Relaxed point defects in Sn2Ge9Si2 (P2221)

Each is one defect in a periodic cell, named by the atoms that it adds and removes. Nearby atoms may have rearranged, and its site needn't be the most stable one. Unless it was free, the lattice is the bulk crystal's, which may come from another functional.

Sn in place of one Ge atom (Ge71Si16Sn17, charge -1, atomic moments summing to 0.6 μB), relaxed in r2SCAN:
104
Lattice="11.395 0 0 5.6975 0 -11.3324 0 19.731 0" pbc="T T T"
Ge 7.161 4.318 -11.295
Ge 12.869 4.334 -11.299
Ge 9.978 12.705 -11.325
Ge 15.67 12.686 -11.329
Sn 16.014 18.405 -10.96
Sn 10.511 18.488 -10.947
Ge 5.675 2.918 -9.921
Ge 11.408 2.916 -9.925
Si 8.54 5.729 -9.924
Si 14.236 5.746 -9.925
Ge 5.696 8.469 -9.926
Ge 11.381 8.469 -9.925
Ge 8.535 11.288 -9.928
Ge 14.232 11.271 -9.926
Si 5.672 14.094 -9.935
Si 11.401 14.097 -9.921
Ge 14.241 16.822 -9.932
Sn 8.541 16.891 -9.94
Sn 12.468 18.404 -8.894
Sn 6.581 18.489 -8.911
Ge 9.92 4.324 -8.556
Ge 15.607 4.342 -8.551
Ge 7.096 7.038 -8.501
Ge 12.786 7.042 -8.502
Ge 9.945 9.875 -8.508
Ge 15.652 9.87 -8.506
Ge 7.095 12.708 -8.532
Ge 12.798 12.69 -8.524
Ge 15.619 15.409 -8.46
Ge 9.992 15.371 -8.394
Sn 6.669 1.398 -8.072
Sn 12.424 1.361 -8.101
Ge 8.548 2.886 -7.09
Ge 14.236 2.908 -7.087
Si 5.696 5.629 -7.094
Si 11.387 5.628 -7.093
Ge 8.543 8.444 -7.096
Ge 14.241 8.439 -7.098
Ge 5.696 11.279 -7.093
Ge 11.384 11.271 -7.089
Si 8.544 13.985 -7.081
Si 14.243 13.991 -7.092
Ge 11.434 16.845 -7.075
Ge 5.659 16.864 -7.097
Sn 10.379 1.347 -6.084
Sn 4.645 1.367 -6.052
Ge 7.148 15.432 -5.756
Ge 4.288 7.033 -5.687
Ge 9.983 7.036 -5.69
Ge 7.127 9.869 -5.68
Ge 12.823 9.86 -5.685
Ge 4.291 12.706 -5.656
Ge 12.879 15.417 -5.714
Ge 7.165 4.326 -5.635
Ge 12.852 4.327 -5.626
Ge 9.979 12.693 -5.646
Sn 10.384 18.4 -5.266
Sn 4.657 18.41 -5.246
Ge 5.692 2.922 -4.258
Ge 11.389 2.902 -4.256
Si 2.841 5.736 -4.259
Si 8.54 5.739 -4.262
Ge 5.688 8.469 -4.261
Ge 11.387 8.464 -4.262
Ge 2.839 11.278 -4.272
Si 5.69 14.13 -4.263
Si 11.387 14.115 -4.26
Ge 8.545 16.846 -4.297
Ge 8.533 11.282 -4.249
Ge 2.847 16.847 -4.234
Sn 6.73 18.406 -3.286
Sn 12.404 18.399 -3.255
Ge 4.218 4.334 -2.884
Ge 9.923 4.337 -2.892
Ge 7.086 12.71 -2.863
Ge 12.793 12.692 -2.877
Ge 7.091 7.037 -2.835
Ge 12.791 7.038 -2.833
Ge 4.247 9.871 -2.843
Ge 9.948 9.865 -2.84
Ge 4.233 15.429 -2.772
Ge 9.896 15.416 -2.81
Sn 6.748 1.365 -2.471
Sn 12.409 1.348 -2.432
Ge 11.346 16.848 -1.453
Ge 2.847 2.888 -1.429
Ge 8.553 2.907 -1.433
Si 5.691 5.63 -1.423
Si 11.393 5.628 -1.425
Ge 2.844 8.441 -1.429
Ge 8.542 8.439 -1.429
Ge 5.685 11.277 -1.43
Ge 11.391 11.271 -1.432
Si 2.839 13.982 -1.446
Si 8.538 13.99 -1.428
Ge 5.728 16.859 -1.435
Sn 4.724 1.397 -0.448
Sn 10.365 1.361 -0.413
Ge 1.383 15.363 -0.135
Ge 7.156 15.409 -0.064
Ge 4.284 7.034 -0.017
Ge 9.987 7.038 -0.019
Ge 1.431 9.87 -0.015
Ge 7.122 9.864 -0.016

Sn in place of one Ge atom (Ge71Si16Sn17, charge -3, atomic moments summing to 0.6 μB), loosely relaxed in r2SCAN:
104
Lattice="11.395 0 0 5.6975 0 -11.3324 0 19.731 0" pbc="T T T"
Ge 7.179 4.269 -11.3
Ge 12.874 4.329 -11.293
Ge 12.814 9.861 -11.325
Ge 15.671 12.715 -11.318
Ge 9.965 12.755 -11.31
Sn 16.108 18.414 -10.93
Sn 7.598 18.08 -10.793
Sn 10.388 18.402 -10.845
Ge 5.723 2.83 -9.912
Ge 11.416 2.904 -9.92
Si 8.545 5.705 -9.93
Si 14.265 5.719 -9.915
Ge 11.383 8.442 -9.918
Ge 5.695 8.468 -9.913
Ge 8.529 11.313 -9.921
Ge 14.22 11.303 -9.915
Si 5.694 14.126 -9.931
Si 11.332 14.177 -9.876
Ge 14.28 16.858 -9.941
Sn 12.443 18.358 -8.845
Ge 15.643 4.287 -8.556
Ge 9.755 15.622 -8.606
Ge 9.915 4.297 -8.539
Ge 7.104 7.025 -8.501
Ge 12.801 7.015 -8.49
Ge 9.951 9.877 -8.523
Ge 15.644 9.88 -8.501
Ge 7.099 12.731 -8.503
Ge 12.787 12.756 -8.523
Ge 4.275 15.46 -8.467
Sn 6.774 1.129 -8.192
Sn 12.404 1.339 -8.076
Sn 8.042 18.175 -8.014
Ge 5.834 16.896 -7.192
Ge 8.464 2.854 -7.149
Ge 14.261 2.861 -7.08
Si 5.701 5.617 -7.092
Si 11.397 5.601 -7.085
Ge 8.549 8.447 -7.099
Ge 14.237 8.444 -7.085
Ge 5.698 11.284 -7.084
Ge 11.392 11.285 -7.108
Si 14.272 14.041 -7.089
Si 8.578 14.064 -7.126
Ge 11.378 16.737 -7.097
Sn 4.734 1.32 -6.138
Sn 10.327 1.361 -6.071
Ge 4.286 7.023 -5.685
Ge 9.992 7.031 -5.693
Ge 7.126 9.861 -5.671
Ge 12.814 9.873 -5.675
Ge 9.964 12.701 -5.694
Ge 7.083 15.365 -5.731
Ge 12.882 15.416 -5.688
Ge 7.182 4.318 -5.644
Ge 12.867 4.29 -5.621
Ge 4.281 12.705 -5.649
Sn 10.319 18.362 -5.351
Sn 4.691 18.358 -5.325
Ge 5.697 2.897 -4.299
Si 2.846 5.714 -4.252
Si 8.549 5.734 -4.266
Ge 11.386 8.463 -4.254
Ge 8.533 11.295 -4.254
Si 11.377 14.078 -4.284
Ge 8.483 16.816 -4.325
Ge 11.41 2.863 -4.233
Ge 5.684 8.46 -4.248
Ge 2.818 11.304 -4.249
Si 5.672 14.09 -4.214
Ge 2.847 16.872 -4.229
Sn 6.694 18.389 -3.28
Sn 12.314 18.317 -3.222
Ge 4.224 4.288 -2.89
Ge 9.942 4.332 -2.9
Ge 9.805 15.329 -2.912
Ge 7.099 7.029 -2.825
Ge 12.796 7.027 -2.83
Ge 4.233 9.871 -2.838
Ge 9.946 9.872 -2.835
Ge 7.059 12.666 -2.827
Ge 12.781 12.728 -2.829
Ge 4.221 15.443 -2.765
Sn 6.767 1.365 -2.502
Sn 12.423 1.278 -2.408
Ge 11.149 16.73 -1.499
Ge 2.89 2.818 -1.411
Ge 8.553 2.922 -1.446
Si 5.693 5.608 -1.428
Si 11.41 5.608 -1.419
Ge 2.834 8.442 -1.421
Ge 8.543 8.441 -1.413
Ge 5.65 11.266 -1.393
Ge 11.381 11.278 -1.412
Si 8.497 13.985 -1.422
Si 2.795 14.078 -1.384
Ge 5.692 16.873 -1.395
Sn 4.796 1.325 -0.431
Sn 10.336 1.344 -0.433
Ge 1.374 15.513 -0.053
Ge 4.283 7.018 -0.027
Ge 10.003 7.027 -0.013
Ge 1.428 9.876 0.001
Ge 7.141 15.421 -0.039
